Relaxed point defects in NaCaBN2 (Pnma)

Each is one defect in a periodic cell, named by the atoms that it adds and removes. Nearby atoms may have rearranged, and its site needn't be the most stable one. Unless it was free, the lattice is the bulk crystal's, which may come from another functional.

N in place of one Ca atom (B16Ca15N33Na16, charge +1), loosely relaxed in r2SCAN:
80
Lattice="-7.6979 -7.3617 0 7.6979 -7.3617 0 0 -7.3617 10.2639" pbc="T T T"
N -1.448 -2.893 0.24
N 6.246 -6.507 0.28
N -1.423 -10.299 0.372
Na 2.493 -6.453 0.757
Na 2.66 -10.238 0.982
B -2.39 -6.586 0.957
Na -5.226 -6.43 0.961
Na -5.227 -10.016 1.078
B 5.417 -10.173 1.293
B 5.358 -6.478 1.289
B -2.312 -10.198 1.375
Ca 0.014 -4.534 1.443
Ca -0.09 -12.043 1.521
Ca 0.024 -8.426 1.455
Ca 7.564 -8.289 1.456
N -3.006 -6.33 2.068
N 4.666 -10.066 2.394
N -3.187 -10.035 2.363
N 4.552 -6.444 2.352
N 0.665 -6.475 2.671
N 0.733 -13.881 2.816
N 0.718 -10.216 2.835
N 0.705 -2.753 2.795
Ca -4.045 -11.954 3.58
Ca 3.729 -8.25 3.618
Ca 3.794 -11.906 3.668
Ca -3.944 -8.255 3.694
B 1.571 -13.791 3.849
B 1.456 -6.461 3.752
B 1.562 -10.161 3.863
B -6.199 -10.047 3.866
Na -1.322 -13.742 4.153
Na -1.328 -10.139 4.19
Na 6.437 -10.084 4.18
Na -1.257 -6.418 4.152
N 2.493 -13.733 4.829
N 2.489 -10.104 4.834
N 2.306 -6.443 4.798
N -5.333 -10.002 4.89
N -2.531 -12.034 5.311
N 5.39 -11.929 5.368
N -2.331 -8.245 5.353
N -2.107 -15.584 5.622
Na 1.463 -15.493 6.147
Na -6.367 -11.874 6.078
Na 1.29 -8.311 6.05
Na 1.357 -12.004 6.229
B -1.577 -11.845 6.249
B 6.243 -11.866 6.406
B -1.48 -8.215 6.399
Ca 4.047 -13.765 6.648
Ca -3.862 -13.702 6.631
Ca 3.971 -10.163 6.603
Ca -3.692 -10.079 6.598
B -1.625 -15.385 6.805
N -0.731 -11.562 7.222
N -0.674 -19.136 7.485
N -0.711 -8.154 7.484
N -4.645 -15.675 7.819
N 3.168 -15.6 7.882
N -4.568 -11.897 7.921
N 3.263 -11.909 7.956
N -1.223 -15.312 8.161
Ca 0.184 -10.092 8.748
Ca -7.579 -13.747 8.78
B -5.411 -15.595 8.911
N -1.805 -14.373 8.885
Ca 0.197 -17.498 8.959
B 2.405 -15.706 8.98
B -5.342 -11.954 9.004
Na -2.344 -11.946 8.987
B 2.44 -11.86 9.02
Na 5.196 -15.693 9.284
Na 5.228 -12.068 9.33
Na -3.067 -16.385 9.501
N 1.486 -19.355 10.028
N -6.206 -15.57 9.992
N 1.638 -15.872 10.067
N 1.618 -11.752 10.068
N -1.603 -14.477 10.189

N in place of one Ca atom (B16Ca15N33Na16, charge -1), loosely relaxed in r2SCAN:
80
Lattice="-7.6979 -7.3617 0 7.6979 -7.3617 0 0 -7.3617 10.2639" pbc="T T T"
N -1.461 -2.827 0.212
N -1.472 -10.167 0.291
N 6.227 -6.481 0.283
N -1.567 -6.507 0.474
Na 2.453 -6.437 0.765
Na 2.533 -10.217 0.987
Na -5.15 -10.027 1.008
Na -5.207 -6.479 1.023
B 5.369 -10.145 1.244
B -2.347 -10.101 1.309
B 5.311 -6.412 1.264
Ca -0.093 -8.263 1.362
Ca -0.094 -4.667 1.389
Ca -0.119 -11.974 1.479
Ca 7.562 -8.304 1.493
B -2.462 -6.462 1.462
N 4.575 -10.084 2.313
N 4.457 -6.329 2.286
N -3.151 -10.035 2.376
N -3.318 -6.388 2.488
N 0.658 -13.829 2.807
N 0.711 -10.136 2.777
N 0.714 -6.468 2.756
N 0.683 -2.787 2.806
Ca -4.078 -11.885 3.584
Ca 3.648 -8.218 3.559
Ca 3.702 -11.887 3.717
Ca -4.033 -8.231 3.741
B 1.483 -6.404 3.841
B 1.448 -13.784 3.887
B -6.234 -10.091 3.888
B 1.503 -10.089 3.852
Na -1.379 -13.724 4.111
Na 6.341 -10.091 4.147
Na -1.323 -9.93 4.073
Na -1.376 -6.391 4.153
N 2.304 -13.75 4.921
N -5.357 -10.066 4.911
N 2.385 -10.045 4.867
N 2.345 -6.352 4.872
N -2.468 -15.463 5.243
N -2.393 -11.879 5.376
N 5.323 -11.889 5.419
N -2.381 -8.205 5.438
Na -6.397 -11.912 6.126
Na 1.346 -11.906 6.109
B -1.335 -11.606 6.07
Na 1.35 -8.232 6.104
B -1.608 -15.781 6.228
Na 1.255 -15.543 6.281
B 6.199 -11.982 6.437
B -1.493 -8.255 6.446
Ca -3.733 -13.754 6.564
Ca 3.939 -13.747 6.646
Ca -3.757 -10.049 6.644
Ca 4.026 -10.045 6.629
N -0.906 -16.225 7.251
N 7.002 -12.117 7.493
N -0.67 -8.326 7.495
N 3.217 -15.599 7.939
N -4.503 -15.541 7.948
N 0.309 -13.853 7.941
N -4.488 -11.927 7.943
N 3.153 -11.868 7.893
N -0.535 -13.19 8.259
Ca 0.134 -17.576 8.804
Ca 0.189 -10.095 8.818
Ca 0.128 -6.49 8.812
B 2.392 -15.712 8.99
B -5.319 -15.595 9.001
B -5.316 -12 8.991
B 2.382 -11.844 8.988
Na -2.298 -15.573 9.209
Na 5.195 -15.672 9.302
Na 5.184 -11.956 9.285
Na -2.529 -12.125 9.423
N 1.495 -19.417 9.999
N 1.561 -15.86 10.024
N -6.231 -15.649 9.994
N 1.572 -11.757 10.047

N in place of one Ca atom (B16Ca15N33Na16, charge -3), loosely relaxed in r2SCAN:
80
Lattice="-7.6979 -7.3617 0 7.6979 -7.3617 0 0 -7.3617 10.2639" pbc="T T T"
N -1.42 -10.195 0.286
N 6.3 -6.474 0.291
N -1.417 -2.786 0.299
N -1.556 -6.48 0.477
Na 2.427 -6.479 0.779
Na 2.564 -10.243 0.987
Na -5.155 -10.059 1.021
Na -5.143 -6.472 1.058
B 5.336 -6.474 1.23
B 5.378 -10.176 1.295
B -2.325 -10.116 1.28
Ca -0.109 -8.279 1.378
Ca -0.099 -4.681 1.389
Ca -0.093 -15.669 1.522
Ca -0.093 -11.992 1.507
B -2.433 -6.467 1.48
N 4.426 -6.472 2.2
N 4.549 -10.184 2.343
N -3.154 -10.038 2.322
N -3.264 -6.454 2.532
N 0.699 -10.14 2.82
N 0.715 -6.485 2.754
N 0.678 -2.804 2.802
N 0.696 -13.833 2.86
Ca -4.036 -11.964 3.558
Ca 3.677 -8.285 3.582
Ca 3.712 -11.963 3.762
Ca -4.041 -8.305 3.796
B 1.495 -6.476 3.839
B -6.207 -10.162 3.87
B 1.5 -10.132 3.89
B 1.472 -13.801 3.953
Na -1.323 -13.786 4.233
Na 6.385 -10.153 4.165
Na -1.361 -10.102 4.187
Na -1.342 -6.463 4.167
N -5.296 -10.197 4.847
N 2.385 -10.119 4.902
N 2.352 -6.477 4.869
N 2.327 -13.75 4.982
N -2.427 -15.617 5.228
N -2.521 -11.926 5.196
N 5.366 -11.961 5.445
N -2.342 -8.265 5.461
Na -6.296 -11.97 6.119
Na 1.387 -8.29 6.149
B -1.582 -12.029 6.218
Na 1.219 -11.94 6.212
B -1.601 -15.875 6.258
Ca -3.598 -13.787 6.539
B 6.257 -12.033 6.452
B -1.447 -8.251 6.468
Ca 3.978 -13.825 6.65
Ca -3.667 -10.164 6.608
Ca 4.041 -10.114 6.667
N -0.96 -13.02 7.058
Na 0.771 -14.655 7.23
N -0.86 -11.272 7.208
N -0.969 -16.273 7.341
N -0.617 -19.499 7.492
N -0.616 -8.221 7.508
N -4.493 -15.614 7.948
N -4.483 -11.996 7.949
N 3.203 -11.966 7.928
N 3.292 -15.636 8.005
Ca 0.18 -17.61 8.785
Ca -7.48 -13.841 8.837
Ca 0.208 -10.071 8.836
B 2.44 -15.756 9.027
B -5.27 -15.618 9.029
B -5.263 -12.027 9.028
B 2.392 -11.919 8.995
Na -2.132 -12.219 9.071
Na -2.265 -15.494 9.185
Na 5.278 -15.704 9.294
Na 5.23 -11.991 9.288
N 1.549 -19.414 10.046
N 1.546 -15.881 10.016
N 1.579 -11.809 10.048
N -6.15 -15.618 10.052

N in place of one Ca atom (B16Ca15N33Na16, charge -2, atomic moments summing to 0.6 μB), relaxed in r2SCAN:
80
Lattice="-7.6979 -7.3617 0 7.6979 -7.3617 0 0 -7.3617 10.2639" pbc="T T T"
N -1.441 -10.185 0.301
N 6.276 -6.481 0.295
N -1.433 -2.803 0.271
N -1.565 -6.468 0.434
Na 2.46 -6.488 0.776
Na 2.548 -10.252 1.005
Na -5.141 -10.046 1.038
Na -5.155 -6.47 1.061
B 5.377 -10.174 1.282
B -2.332 -10.123 1.308
B 5.333 -6.463 1.255
Ca -0.108 -8.269 1.366
B -2.433 -6.466 1.448
Ca -0.084 -4.689 1.381
Ca -0.111 -15.653 1.536
Ca -0.099 -11.994 1.501
N 4.558 -10.165 2.337
N 4.452 -6.442 2.253
N -3.148 -10.062 2.362
N -3.255 -6.463 2.507
N 0.714 -6.486 2.746
N 0.684 -10.14 2.83
N 0.661 -2.796 2.793
N 0.682 -13.822 2.871
Ca -4.058 -11.956 3.586
Ca 3.66 -8.28 3.578
Ca 3.732 -11.964 3.741
Ca -4.046 -8.291 3.784
B 1.476 -6.47 3.838
B -6.234 -10.15 3.864
B 1.495 -10.133 3.892
B 1.479 -13.799 3.95
Na -1.384 -10.084 4.148
Na -1.381 -13.766 4.175
Na 6.367 -10.12 4.164
Na -1.35 -6.468 4.154
N -5.335 -10.183 4.855
N 2.39 -10.115 4.898
N 2.321 -6.462 4.88
N 2.355 -13.769 4.965
N -2.457 -15.572 5.247
N -2.535 -11.909 5.298
N 5.37 -11.95 5.432
N -2.351 -8.28 5.462
Na -6.354 -11.968 6.111
Na 1.359 -8.296 6.131
B -1.543 -12.048 6.223
Na 1.446 -11.926 6.208
B -1.625 -15.822 6.274
B 6.249 -12.025 6.447
Ca -3.715 -13.813 6.535
B -1.462 -8.3 6.473
Ca -3.766 -10.125 6.605
Ca 4.013 -13.816 6.656
Ca 4.057 -10.095 6.665
Na 0.944 -14.847 6.902
N -0.603 -12.942 6.904
N -0.701 -11.534 7.292
N -0.977 -16.205 7.354
N 7.059 -12.136 7.499
N -0.635 -8.313 7.52
N -4.528 -15.608 7.946
N 3.227 -11.946 7.928
N 3.243 -15.617 7.981
N -4.452 -11.992 7.973
Ca 0.159 -17.587 8.792
Ca -7.514 -13.858 8.837
Ca 0.257 -10.068 8.895
B 2.419 -15.748 9.028
B -5.29 -15.607 9.038
B -5.272 -12.03 9.027
B 2.421 -11.909 9.001
Na -2.305 -15.553 9.226
Na -2.294 -12.12 9.228
Na 5.238 -15.7 9.312
Na 5.23 -11.988 9.305
N 1.526 -19.423 10.028
N 1.565 -15.897 10.044
N -6.162 -15.614 10.066
N 1.615 -11.798 10.061

N in place of one B atom (B15Ca16N33Na16, charge +2), relaxed in r2SCAN:
80
Lattice="-7.6979 -7.3617 0 7.6979 -7.3617 0 0 -7.3617 10.2639" pbc="T T T"
N -1.458 -10.059 0.269
N -1.643 -6.437 0.315
N 6.227 -6.437 0.254
N -1.457 -2.823 0.269
Na 2.539 -10.154 0.95
Na -5.159 -10.088 0.948
Na -5.348 -6.438 0.926
Na 2.529 -6.444 0.974
N -2.397 -6.44 1.23
B 5.356 -10.19 1.284
B -2.342 -10.057 1.285
B 5.35 -6.439 1.273
Ca -0.15 -11.967 1.47
Ca -0.024 -8.401 1.538
Ca 7.55 -8.275 1.466
Ca -0.025 -4.483 1.536
N -3.137 -6.442 2.149
N 4.547 -10.205 2.346
N -3.15 -10.043 2.348
N 4.551 -6.442 2.344
N 0.721 -13.802 2.759
N 0.711 -10.178 2.812
N 0.553 -6.441 2.763
N 0.711 -2.706 2.811
Ca -3.951 -11.962 3.649
Ca 3.748 -8.286 3.653
B 1.537 -13.803 3.813
Ca 3.657 -11.875 3.763
Ca -4.038 -8.373 3.765
B 1.428 -6.443 3.785
B -6.192 -10.118 3.878
B 1.507 -10.131 3.878
Na -1.317 -13.801 4.163
Na -1.333 -10.137 4.194
Na 6.363 -10.112 4.185
Na -1.199 -6.439 4.403
N 2.439 -13.804 4.816
N 2.33 -6.445 4.782
N -5.309 -10.134 4.891
N 2.39 -10.118 4.89
N -2.367 -15.639 5.409
N -2.369 -11.968 5.412
N 5.305 -11.965 5.39
N -2.394 -8.279 5.389
Na 1.334 -15.651 6.095
Na -6.358 -11.971 6.104
Na 1.334 -11.962 6.095
Na 1.338 -8.293 6.103
B -1.493 -15.62 6.429
B -1.493 -11.987 6.431
B 6.183 -11.945 6.412
B -1.516 -8.3 6.411
Ca -3.753 -13.808 6.561
Ca 3.981 -13.807 6.635
Ca -3.725 -10.129 6.628
Ca 3.973 -10.11 6.626
N -0.705 -19.306 7.47
N -0.689 -15.606 7.501
N -0.687 -12.001 7.502
N -0.706 -8.302 7.469
N -4.543 -15.628 7.917
N 3.134 -15.644 7.929
N -4.542 -11.978 7.917
N 3.134 -11.962 7.927
Ca 0.27 -13.806 8.691
Ca 0.149 -17.481 8.776
Ca 0.15 -10.119 8.776
Ca 0.105 -6.444 8.762
B -5.354 -15.633 8.979
B 2.35 -15.649 9.007
B -5.353 -11.973 8.979
B 2.35 -11.959 9.005
Na -2.511 -15.766 9.158
Na -2.508 -11.834 9.152
Na 5.19 -15.643 9.305
Na 5.187 -11.951 9.302
N 1.461 -19.321 9.993
N -6.238 -15.646 9.993
N 1.468 -15.633 10.026
N 1.469 -11.975 10.024

N in place of one B atom (B15Ca16N33Na16, charge +1, atomic moments summing to 0.6 μB), relaxed in r2SCAN:
80
Lattice="-7.6979 -7.3617 0 7.6979 -7.3617 0 0 -7.3617 10.2639" pbc="T T T"
N 6.218 -6.437 0.25
N -1.469 -10.08 0.269
N -1.65 -6.442 0.323
N -1.471 -2.801 0.267
Na -5.19 -10.108 0.948
Na -5.249 -6.443 0.895
Na 2.507 -10.133 0.96
Na 2.53 -6.446 0.972
B 5.346 -10.161 1.283
B -2.351 -10.083 1.284
B 5.347 -6.439 1.275
Ca -0.139 -11.964 1.464
Ca -0.072 -8.33 1.519
Ca 7.555 -8.279 1.465
N -2.093 -6.454 1.502
Ca -0.071 -4.551 1.516
N -3.14 -6.443 2.179
N 4.535 -10.164 2.344
N -3.164 -10.082 2.343
N 4.553 -6.442 2.348
N 0.707 -13.802 2.76
N 0.689 -10.139 2.8
N 0.709 -6.441 2.76
N 0.692 -2.741 2.797
Ca -3.963 -11.958 3.661
Ca 3.694 -11.925 3.699
Ca -4.006 -8.323 3.699
Ca 3.737 -8.288 3.66
B 1.523 -13.804 3.815
B 1.512 -6.443 3.829
B -6.2 -10.115 3.859
B 1.498 -10.129 3.861
Na -1.332 -13.795 4.16
Na -1.341 -10.133 4.178
Na 6.36 -10.108 4.17
Na -1.257 -6.444 4.219
N 2.421 -13.805 4.819
N -5.316 -10.113 4.871
N 2.384 -10.135 4.871
N 2.378 -6.446 4.855
N -2.366 -15.645 5.404
N -2.367 -11.96 5.405
N 5.323 -11.977 5.366
N -2.377 -8.269 5.369
Na 1.328 -15.635 6.106
Na -6.356 -11.966 6.101
Na 1.338 -11.979 6.108
Na 1.341 -8.293 6.104
B -1.501 -15.629 6.432
B -1.501 -11.977 6.432
B 6.194 -11.961 6.392
B -1.505 -8.285 6.394
Ca -3.731 -13.802 6.606
Ca 3.981 -13.803 6.614
Ca -3.725 -10.122 6.612
Ca 3.976 -10.127 6.609
N -0.707 -19.311 7.461
N -0.71 -15.612 7.51
N -0.709 -11.996 7.509
N -0.707 -8.294 7.463
N -4.553 -15.65 7.909
N 3.145 -15.639 7.924
N -4.555 -11.959 7.908
N 3.147 -11.967 7.924
Ca 0.129 -17.483 8.78
Ca 0.137 -13.801 8.788
Ca 0.123 -10.13 8.779
Ca 0.111 -6.438 8.769
B -5.366 -15.65 8.967
B 2.34 -15.635 8.988
B -5.366 -11.957 8.968
B 2.342 -11.971 8.988
Na -2.545 -15.702 9.251
Na 5.186 -15.643 9.295
Na -2.553 -11.914 9.255
Na 5.187 -11.948 9.293
N 1.454 -19.316 9.987
N -6.246 -15.652 9.984
N 1.457 -15.628 10.006
N 1.459 -11.98 10.007

Na in place of one N atom (B16Ca16N31Na17, charge +2), relaxed in r2SCAN:
80
Lattice="-7.6979 -7.3617 0 7.6979 -7.3617 0 0 -7.3617 10.2639" pbc="T T T"
N -1.442 -2.757 0.23
N -1.46 -10.132 0.286
N -1.462 -6.431 0.289
N 6.351 -6.444 0.34
Na -5.017 -6.448 0.772
Na -5.146 -10.117 0.901
Na 2.519 -10.098 0.945
Na 2.539 -6.423 0.972
B 5.358 -10.132 1.233
B -2.358 -10.119 1.29
Ca 7.551 -8.37 1.28
B -2.344 -6.438 1.303
B 5.426 -6.428 1.322
Ca -0.119 -11.876 1.428
Ca -0.1 -4.6 1.446
Ca -0.103 -8.263 1.49
N -3.185 -10.119 2.336
N 4.543 -10.136 2.29
N -3.178 -6.446 2.349
N 4.579 -6.4 2.351
N 0.692 -10.134 2.806
N 0.714 -6.396 2.797
N 0.638 -2.645 2.828
Ca 3.702 -11.943 3.581
Ca -3.962 -8.302 3.605
Ca 3.749 -8.274 3.635
B 1.305 -13.659 3.682
Ca -4.009 -11.937 3.657
B -6.203 -10.128 3.852
B 1.522 -10.119 3.852
B 1.528 -6.429 3.856
Na 6.219 -10.347 4.045
Na -1.514 -13.568 4.141
Na -1.326 -6.454 4.15
Na -1.347 -10.08 4.166
Na 0.091 -15.649 4.47
N 2.085 -13.884 4.692
N 2.425 -10.127 4.848
N -5.365 -10.082 4.895
N 2.421 -6.443 4.863
N -2.228 -15.639 5.303
N 5.272 -12.023 5.381
N -2.416 -11.887 5.411
N -2.42 -8.251 5.396
Na -6.359 -11.979 6.109
Na 1.308 -11.931 6.074
Na 1.365 -8.282 6.069
B -1.456 -15.643 6.41
B 6.167 -11.99 6.391
B -1.515 -11.935 6.411
B -1.509 -8.26 6.39
Na 1.546 -15.703 6.45
Ca -3.708 -13.779 6.616
Ca 4.003 -13.792 6.616
Ca -3.68 -10.125 6.638
Ca 3.996 -10.143 6.602
N -0.677 -8.271 7.436
N -0.729 -19.318 7.459
N -0.64 -15.647 7.463
N -0.696 -11.986 7.46
N -4.475 -15.65 7.898
N -4.557 -11.955 7.92
N 3.133 -11.98 7.871
N 3.254 -15.606 7.994
Ca 0.147 -10.142 8.716
Ca 0.157 -6.424 8.744
Ca 0.119 -17.497 8.811
Ca 0.131 -13.785 8.817
B -5.304 -15.649 8.941
B 2.406 -15.621 9.03
B -5.349 -11.951 8.991
B 2.352 -11.967 8.955
Na -2.463 -15.653 9.293
Na 5.247 -15.625 9.28
Na -2.503 -11.954 9.284
Na 5.184 -11.979 9.306
N 1.479 -19.328 10.019
N -6.193 -15.637 9.955
N 1.482 -15.634 10.005
N 1.494 -11.949 9.99

Na in place of one N atom (B16Ca16N31Na17, charge +1, atomic moments summing to 0.3 μB), relaxed in r2SCAN:
80
Lattice="-7.6979 -7.3617 0 7.6979 -7.3617 0 0 -7.3617 10.2639" pbc="T T T"
N -1.44 -6.423 0.237
N -1.439 -2.745 0.233
N -1.453 -10.147 0.304
N 6.326 -6.435 0.345
Na -5.162 -10.107 0.921
Na -5.017 -6.418 0.867
Na 2.506 -10.114 0.965
Na 2.507 -6.422 0.954
B 5.356 -10.127 1.232
B -2.353 -10.136 1.304
Ca 7.556 -8.337 1.321
B -2.286 -6.445 1.281
B 5.393 -6.419 1.321
Ca -0.11 -4.588 1.449
Ca -0.036 -11.938 1.508
Ca -0.117 -8.26 1.484
N -3.195 -10.119 2.34
N 4.536 -10.144 2.284
N 4.496 -6.392 2.31
N -3.06 -6.473 2.365
N 0.665 -10.076 2.821
N 0.715 -6.39 2.788
N 0.647 -2.67 2.838
B 1.461 -13.604 3.557
Ca 3.689 -11.986 3.567
Ca -4.03 -11.933 3.646
Ca -3.96 -8.285 3.615
Ca 3.746 -8.287 3.624
B 1.523 -6.431 3.849
B -6.209 -10.133 3.874
B 1.511 -10.104 3.853
Na -1.565 -13.597 4.104
Na 6.214 -10.326 4.062
Na -1.363 -10.081 4.156
Na -1.316 -6.462 4.164
Na 0.142 -15.544 4.451
N 2.115 -13.896 4.685
N 2.42 -10.126 4.844
N -5.365 -10.094 4.914
N 2.408 -6.45 4.864
N -2.264 -15.651 5.328
N 5.274 -12.025 5.397
N -2.428 -11.901 5.406
N -2.42 -8.26 5.411
Na 1.285 -11.956 6.015
Na -6.36 -11.982 6.116
Na 1.361 -8.287 6.073
B -1.459 -15.658 6.409
Na 1.545 -15.71 6.443
B 6.166 -11.995 6.409
B -1.521 -11.94 6.4
B -1.51 -8.258 6.405
Ca -3.714 -13.797 6.611
Ca 3.952 -13.796 6.563
Ca 3.987 -10.153 6.591
Ca -3.679 -10.127 6.636
N -0.698 -11.971 7.448
N -0.671 -8.265 7.444
N -0.718 -19.316 7.468
N -0.631 -15.657 7.454
N -4.479 -15.658 7.905
N -4.536 -11.968 7.916
N 3.12 -11.991 7.864
N 3.251 -15.617 7.995
Ca 0.146 -10.123 8.729
Ca 0.115 -17.511 8.831
Ca -7.55 -13.782 8.77
Ca 0.143 -13.788 8.785
B 2.343 -11.964 8.949
B -5.302 -15.638 8.955
B 2.402 -15.632 9.03
B -5.339 -11.956 8.98
Na -2.465 -15.661 9.292
Na 5.238 -15.597 9.29
Na -2.494 -11.951 9.276
Na 5.184 -11.983 9.325
N 1.482 -19.322 9.999
N -6.186 -15.618 9.971
N 1.476 -15.641 10.002
N 1.485 -11.937 9.984

Na in place of one Ca atom (B16Ca15N32Na17, charge -1), relaxed in r2SCAN:
80
Lattice="-7.6979 -7.3617 0 7.6979 -7.3617 0 0 -7.3617 10.2639" pbc="T T T"
N -1.47 -10.125 0.266
N -1.511 -6.44 0.327
N 6.229 -6.438 0.264
N -1.471 -2.758 0.265
Na 2.478 -6.435 0.885
Na -5.185 -10.089 0.976
Na 2.51 -10.149 0.979
Na -5.186 -6.447 0.985
B -2.351 -10.113 1.281
B 5.346 -10.132 1.281
B -2.39 -6.441 1.337
B 5.332 -6.44 1.266
Ca -0.117 -8.25 1.412
Ca -0.116 -4.63 1.414
Ca -0.127 -15.647 1.472
Ca -0.127 -11.96 1.476
N -3.163 -10.109 2.342
N 4.535 -10.136 2.343
N 4.501 -6.442 2.311
N -3.211 -6.441 2.398
N 0.669 -13.804 2.803
N 0.68 -10.116 2.793
N 0.698 -6.44 2.774
N 0.68 -2.765 2.793
Ca -4.004 -11.962 3.631
Ca 3.691 -8.283 3.633
Ca 3.711 -11.964 3.681
Ca -3.986 -8.28 3.683
B 1.491 -6.442 3.846
B 1.475 -13.805 3.869
B -6.217 -10.12 3.861
B 1.482 -10.127 3.861
Na -1.378 -13.803 4.141
Na -1.345 -6.432 4.146
Na -1.346 -10.112 4.15
Na 6.351 -10.117 4.15
N 2.353 -13.805 4.887
N -5.337 -10.12 4.88
N 2.361 -10.132 4.88
N 2.361 -6.445 4.872
N -2.414 -15.63 5.347
N -2.414 -11.974 5.346
N 5.331 -11.956 5.407
N -2.367 -8.285 5.406
Na -6.354 -11.973 6.113
Na 1.344 -8.292 6.114
Na 1.332 -15.617 6.166
Na 1.324 -11.999 6.167
B -1.525 -15.677 6.364
B 6.212 -11.968 6.424
B -1.527 -11.93 6.364
B -1.486 -8.275 6.423
Ca -3.71 -13.806 6.583
Ca 3.972 -13.805 6.622
Ca -3.713 -10.134 6.614
Ca 3.984 -10.111 6.613
N -0.731 -15.743 7.426
N -0.733 -11.864 7.427
N -0.674 -19.345 7.483
N -0.675 -8.262 7.483
N 3.185 -15.65 7.915
N -4.53 -15.633 7.927
N -4.531 -11.974 7.926
N 3.183 -11.956 7.914
Ca 0.14 -17.468 8.785
Na 0.083 -13.803 8.752
Ca 0.137 -10.137 8.785
Ca 0.139 -6.442 8.798
B 2.371 -15.663 8.979
B -5.335 -15.631 8.992
B -5.335 -11.976 8.992
B 2.368 -11.942 8.978
Na 5.193 -15.65 9.292
Na -2.427 -15.591 9.252
Na -2.431 -12.015 9.254
Na 5.191 -11.949 9.289
N 1.483 -19.344 10.009
N 1.525 -15.72 10.017
N -6.218 -15.625 10.007
N 1.523 -11.885 10.016

Ca in place of one N atom (B16Ca17N31Na16, charge +1), loosely relaxed in r2SCAN:
80
Lattice="-7.6979 -7.3617 0 7.6979 -7.3617 0 0 -7.3617 10.2639" pbc="T T T"
N -1.487 -10.058 0.305
N 6.21 -6.441 0.279
N -1.487 -2.829 0.303
Na -5.128 -6.434 0.888
Na -5.225 -10.137 1.015
Na 2.481 -10.102 1.02
Na 2.515 -6.441 1.053
B -2.357 -10.106 1.33
B 5.342 -10.142 1.329
B -2.232 -6.441 1.273
B 5.371 -6.442 1.328
Ca -0.143 -15.607 1.513
Ca -0.146 -11.999 1.519
Ca -0.11 -8.347 1.667
Ca -0.108 -4.535 1.67
N -3.07 -6.442 2.289
N -3.162 -10.137 2.391
N 4.539 -10.11 2.392
N 4.629 -6.442 2.434
N 0.734 -6.442 2.841
N 0.789 -13.802 2.851
N 0.653 -10.191 2.856
N 0.652 -2.693 2.855
Ca 3.724 -11.954 3.644
Ca -3.975 -8.294 3.648
Ca -3.885 -12.002 3.763
B -6.146 -10.181 3.827
B 1.554 -10.063 3.826
Ca 3.816 -8.242 3.765
B 1.559 -6.441 3.896
B 1.497 -13.801 3.977
Na -1.389 -10.164 4.205
Na 6.313 -10.09 4.205
Na -1.308 -6.448 4.151
Na -1.314 -13.812 4.264
N -5.232 -10.224 4.806
N 2.471 -10.019 4.803
N 2.439 -6.44 4.909
N 2.312 -13.801 5.063
N 5.315 -11.961 5.37
N -2.382 -8.288 5.37
N -2.329 -15.65 5.576
N -2.33 -11.961 5.576
Na 1.126 -16.081 5.843
Na 1.131 -11.505 5.85
Na -6.39 -12.007 6.099
Na 1.322 -8.234 6.102
B 6.179 -11.92 6.403
B -1.517 -8.327 6.402
B -1.423 -15.532 6.56
Ca 4.209 -13.808 6.606
B -1.422 -12.077 6.557
Ca -3.757 -10.095 6.645
Ca 3.947 -10.143 6.649
Ca -3.779 -13.804 6.789
Ca 1.309 -13.805 7.231
N -0.768 -19.282 7.504
N -0.475 -15.452 7.513
N -0.473 -12.155 7.51
N -0.765 -8.325 7.502
N -4.722 -15.752 7.882
N 3.016 -15.522 7.939
N 3.015 -12.083 7.935
N -4.727 -11.853 7.881
Ca 0.087 -17.436 8.835
Ca 0.088 -10.165 8.833
Ca 0.087 -6.445 8.799
B -5.478 -15.702 8.978
B 2.258 -12.029 9.047
B -5.482 -11.902 8.977
B 2.259 -15.578 9.051
Ca -0.476 -13.806 9.325
Na -2.855 -15.77 9.439
Na 5.15 -15.654 9.36
Na 5.147 -11.955 9.36
Na -2.866 -11.847 9.441
N 1.4 -19.295 10.042
N -6.294 -15.668 10.042
N 1.388 -15.58 10.077
N 1.387 -12.028 10.073
